Relaxed structures: P-3m1 Ag2BaS2(10-11) on Pnnm RuSb2(010)

3 cells of Ag2BaS2(10-11) on 6 of RuSb2(010), with [2-1-1-3] along [102]; the film is strained by +4.2% and +3.5% in the plane and −2.6% along its normal. The learned potential PET-MAD placed the film on the substrate, for up to three pairs of terminations. DFT then relaxed up to 6 Å on each side of the interface, with the rest of the substrate held and the rest of the film rigid, and the same atoms of each slab alone.

The interface (42 Ag, 21 Ba, 42 Ru, 42 S and 84 Sb atoms), relaxed in r2SCAN+rVV10:
231
Lattice="6.4025 5.9599 0 -6.4025 11.9198 0 0 0 60.48" pbc="T T F"
Sb -1.602 4.1 7.827
Sb 1.6 4.1 7.827
Sb -4.803 10.06 7.827
Sb -1.602 10.06 7.827
Sb 1.6 10.06 7.827
Sb -1.602 16.019 7.827
Ru 0.001 5.875 8.966
Ru 3.203 5.875 8.966
Ru -3.2 11.835 8.966
Ru 0.001 11.835 8.966
Ru 3.203 11.835 8.966
Ru 0.001 17.795 8.966
Sb 1.603 1.877 9.742
Sb -1.598 7.837 9.742
Sb 1.603 7.837 9.742
Sb 4.804 7.837 9.742
Sb -1.598 13.797 9.742
Sb 1.603 13.797 9.742
Sb -0.002 4.862 11.27
Sb 3.2 4.862 11.27
Sb -3.203 10.822 11.27
Sb -0.002 10.822 11.27
Sb 3.2 10.822 11.27
Sb -0.002 16.782 11.27
Ru 1.598 2.97 12.184
Ru -1.604 8.929 12.184
Ru 1.598 8.929 12.184
Ru 4.799 8.929 12.184
Ru -1.604 14.889 12.184
Ru 1.597 14.889 12.184
Sb 0 1.085 13.136
Sb -3.201 7.045 13.136
Sb 0 7.045 13.136
Sb 3.201 7.045 13.136
Sb -3.201 13.005 13.136
Sb 0 13.005 13.136
Sb -1.601 4.065 14.588
Sb 1.601 4.065 14.588
Sb -4.802 10.025 14.588
Sb -1.601 10.025 14.588
Sb 1.601 10.025 14.588
Sb -1.601 15.985 14.588
Ru 0 0 15.536
Ru -3.201 5.96 15.536
Ru 0 5.96 15.536
Ru 3.201 5.96 15.536
Ru -3.201 11.92 15.536
Ru 0 11.92 15.536
Sb 1.601 1.895 16.484
Sb -1.601 7.855 16.484
Sb 1.601 7.855 16.484
Sb 4.802 7.855 16.484
Sb -1.601 13.815 16.484
Sb 1.601 13.815 16.484
Sb 0 4.875 17.936
Sb 3.201 4.875 17.936
Sb -3.201 10.835 17.936
Sb 0 10.835 17.936
Sb 3.201 10.835 17.936
Sb 0 16.795 17.936
Ru -1.601 2.98 18.884
Ru 1.601 2.98 18.884
Ru -4.802 8.94 18.884
Ru -1.601 8.94 18.884
Ru 1.601 8.94 18.884
Ru -1.601 14.9 18.884
Sb 0 1.085 19.832
Sb -3.201 7.045 19.832
Sb 0 7.045 19.832
Sb 3.201 7.045 19.832
Sb -3.201 13.005 19.832
Sb 0 13.005 19.832
Sb -1.601 4.065 21.285
Sb 1.601 4.065 21.285
Sb -4.802 10.025 21.285
Sb -1.601 10.025 21.285
Sb 1.601 10.025 21.285
Sb -1.601 15.985 21.285
Ru 0 0 22.233
Ru -3.201 5.96 22.233
Ru 0 5.96 22.233
Ru 3.201 5.96 22.233
Ru -3.201 11.92 22.233
Ru 0 11.92 22.233
Sb 1.601 1.895 23.181
Sb -1.601 7.855 23.181
Sb 1.601 7.855 23.181
Sb 4.802 7.855 23.181
Sb -1.601 13.815 23.181
Sb 1.601 13.815 23.181
Sb 0 4.875 24.633
Sb 3.201 4.875 24.633
Sb -3.201 10.835 24.633
Sb 0 10.835 24.633
Sb 3.201 10.835 24.633
Sb 0 16.795 24.633
Ru -1.597 2.989 25.575
Ru 1.597 2.994 25.595
Ru -1.599 8.957 25.586
Ru 1.611 8.964 25.589
Ru -1.605 14.915 25.575
Ru 1.6 14.897 25.613
Sb -0.003 1.103 26.491
Sb -3.183 7.053 26.513
Sb 0.008 7.069 26.517
Sb 3.202 7.074 26.515
Sb -3.209 13.035 26.51
Sb -0.01 13.016 26.493
Sb -1.578 4.083 27.985
Sb 1.592 4.091 28.036
Sb -4.792 10.085 27.975
Sb -1.607 10.071 27.973
Sb 1.627 10.065 28.004
Sb -1.612 15.999 27.976
Ru 0.012 0.038 28.775
Ru -3.128 6.027 28.842
Ru 3.2 6.041 28.811
Ru -0.03 6.057 28.835
Ru -3.212 12.003 28.816
Ru -0.028 11.979 28.806
Sb 4.85 7.837 29.826
Sb 1.631 13.753 29.788
Sb 1.591 7.857 29.91
Sb -1.615 13.811 29.856
Sb 1.567 1.841 29.956
Sb -1.575 7.865 30.006
Ag -1.652 5.357 31.193
Ag -0.101 3.107 32.025
S 1.758 14.12 32.193
Ag -4.315 11.499 32.342
Ag -2.135 9.081 32.58
Ba 1.066 10.85 32.655
S 6.098 5.896 32.847
S -1.954 11.658 32.832
Ba 3.092 6.926 32.948
S 3.99 9.921 33.046
Ba -1.249 14.912 33.046
S 2.076 3.936 33.203
S 0.091 7.882 33.234
Ag -0.395 5.484 33.802
Ag 1.205 1.696 34.019
Ag 5.56 5.759 35.448
Ag 3.369 9.753 35.614
S 1.073 11.08 35.9
S 3.285 7.112 36.05
Ba -2.054 11.858 36.011
Ag 1.128 13.622 35.991
S -1.056 14.994 36.068
Ba 0.131 8.058 36.211
Ba 2.319 4.11 36.259
S -0.745 4.982 36.406
S -2.991 8.888 36.386
S -5.027 12.909 36.445
Ag -0.928 2.316 37.065
Ag -3.062 6.289 37.065
Ag -5.197 10.262 37.065
Ag 2.873 6.97 38.637
Ag 0.738 10.943 38.637
Ag -1.396 14.916 38.637
S 2.698 4.305 39.293
S 0.564 8.278 39.293
S -1.57 12.251 39.293
Ba -0.361 5.203 39.477
Ba -2.495 9.176 39.477
Ba -4.629 13.149 39.477
S 5.117 8.083 39.663
S 2.983 12.056 39.663
S 0.849 16.029 39.663
Ag 4.936 5.435 40.316
Ag 2.801 9.408 40.316
Ag 0.667 13.381 40.316
Ag 2.334 4.129 41.888
Ag 0.2 8.102 41.888
Ag -1.935 12.076 41.888
S 0.025 5.437 42.545
S -2.109 9.411 42.545
S -4.243 13.384 42.545
Ba -0.9 2.362 42.729
Ba -3.034 6.335 42.729
Ba -5.168 10.308 42.729
S 4.578 5.242 42.914
S 2.444 9.215 42.914
S 0.31 13.189 42.914
Ag 2.263 6.567 43.568
Ag 0.128 10.54 43.568
Ag -2.006 14.513 43.568
Ag -0.339 5.261 45.14
Ag -2.474 9.235 45.14
Ag -4.608 13.208 45.14
S -0.513 2.596 45.796
S -2.648 6.57 45.796
S -4.782 10.543 45.796
Ba 4.964 5.481 45.98
Ba 2.83 9.454 45.98
Ba 0.696 13.427 45.98
S 1.905 6.375 46.166
S -0.229 10.348 46.166
S -2.363 14.321 46.166
Ag 1.724 3.726 46.819
Ag -0.41 7.699 46.819
Ag -2.545 11.673 46.819
Ag -0.878 2.421 48.391
Ag -3.012 6.394 48.391
Ag -5.147 10.367 48.391
S 5.337 5.697 49.025
S 3.203 9.67 49.025
S 1.069 13.644 49.025
Ba 2.251 6.595 49.245
Ba 0.117 10.568 49.245
Ba -2.018 14.541 49.245
S 1.348 3.554 49.456
S -0.786 7.528 49.456
S -2.92 11.501 49.456
Ag -1.008 4.88 50.111
Ag -3.143 8.853 50.111
Ag -5.277 12.826 50.111
Ag 4.734 5.357 51.537
Ag 2.6 9.331 51.537
Ag 0.466 13.304 51.537
S 2.608 6.783 52.324
S 0.474 10.756 52.324
S -1.66 14.729 52.324
Ba 1.646 3.713 52.53
Ba -0.488 7.686 52.53
Ag 4.978 8.041 52.455
Ba -2.623 11.66 52.53
Ag 2.844 12.014 52.455
Ag 0.71 15.987 52.455
S -1.363 4.669 52.677
S -3.497 8.642 52.677
S -5.632 12.615 52.677

The strained slab of P-3m1 Ag2BaS2(10-11) alone (42 Ag, 21 Ba and 42 S atoms), relaxed in r2SCAN+rVV10:
105
Lattice="6.4025 5.9599 0 -6.4025 11.9198 0 0 0 33.6" pbc="T T F"
S 6.029 6.04 6.908
S 3.893 10.014 6.906
S 1.759 13.986 6.901
Ba 3.007 6.984 7.013
Ba 0.874 10.959 7.014
Ba -1.261 14.932 7.015
Ag -0.323 2.665 7.086
Ag -2.451 6.64 7.081
Ag -4.584 10.609 7.076
S 2.043 3.918 7.207
S -0.091 7.892 7.206
S -2.226 11.865 7.206
Ag -0.07 5.351 7.963
Ag -2.205 9.325 7.967
Ag -4.346 13.293 7.963
Ag 5.614 5.816 9.469
Ag 3.489 9.783 9.465
Ag 1.355 13.759 9.46
S 3.298 7.146 10.083
S 1.165 11.121 10.082
S -0.969 15.094 10.083
Ba 2.38 4.1 10.293
Ba 0.245 8.074 10.294
Ba -1.888 12.048 10.293
S -0.704 5.003 10.478
S -2.838 8.976 10.478
S -4.973 12.948 10.479
Ag -0.891 2.331 11.129
Ag -3.025 6.304 11.129
Ag -5.159 10.277 11.129
Ag 2.91 6.985 12.701
Ag 0.776 10.958 12.701
Ag -1.359 14.932 12.701
S 2.736 4.32 13.358
S 0.601 8.293 13.358
S -1.533 12.267 13.358
Ba -0.324 5.218 13.542
Ba -2.458 9.191 13.542
Ba -4.592 13.164 13.542
S 5.154 8.098 13.727
S 3.02 12.071 13.727
S 0.886 16.045 13.727
Ag 4.973 5.45 14.381
Ag 2.838 9.423 14.381
Ag 0.704 13.396 14.381
Ag 2.371 4.144 15.953
Ag 0.237 8.117 15.953
Ag -1.898 12.091 15.953
S 0.063 5.452 16.609
S -2.072 9.426 16.609
S -4.206 13.399 16.609
Ba -0.863 2.377 16.793
Ba -2.997 6.35 16.793
Ba -5.131 10.324 16.793
S 4.615 5.257 16.979
S 2.481 9.23 16.979
S 0.347 13.204 16.979
Ag 2.3 6.582 17.632
Ag 0.166 10.556 17.632
Ag -1.969 14.529 17.632
Ag -0.302 5.277 19.204
Ag -2.436 9.25 19.204
Ag -4.57 13.223 19.204
S -0.476 2.612 19.86
S -2.61 6.585 19.86
S -4.745 10.558 19.86
Ba 5.001 5.496 20.044
Ba 2.867 9.469 20.044
Ba 0.733 13.443 20.044
S 1.942 6.39 20.23
S -0.192 10.363 20.23
S -2.326 14.336 20.23
Ag 1.761 3.741 20.883
Ag -0.373 7.715 20.883
Ag -2.507 11.688 20.883
Ag -0.841 2.436 22.455
Ag -2.975 6.409 22.455
Ag -5.109 10.382 22.455
S 5.374 5.712 23.089
S 3.24 9.686 23.089
S 1.106 13.659 23.089
Ba 2.288 6.61 23.309
Ba 0.154 10.583 23.309
Ba -1.98 14.556 23.309
S 1.385 3.57 23.52
S -0.749 7.543 23.52
S -2.883 11.516 23.52
Ag -0.971 4.895 24.176
Ag -3.105 8.868 24.176
Ag -5.24 12.842 24.176
Ag 4.771 5.372 25.602
Ag 2.637 9.346 25.602
Ag 0.503 13.319 25.602
S 2.646 6.798 26.388
S 0.511 10.771 26.388
S -1.623 14.745 26.388
Ag 5.015 8.056 26.52
Ag 2.881 12.029 26.52
Ag 0.747 16.002 26.52
Ba 1.683 3.728 26.594
Ba -0.451 7.702 26.594
Ba -2.585 11.675 26.594
S -1.326 4.684 26.741
S -3.46 8.657 26.741
S -5.594 12.631 26.741
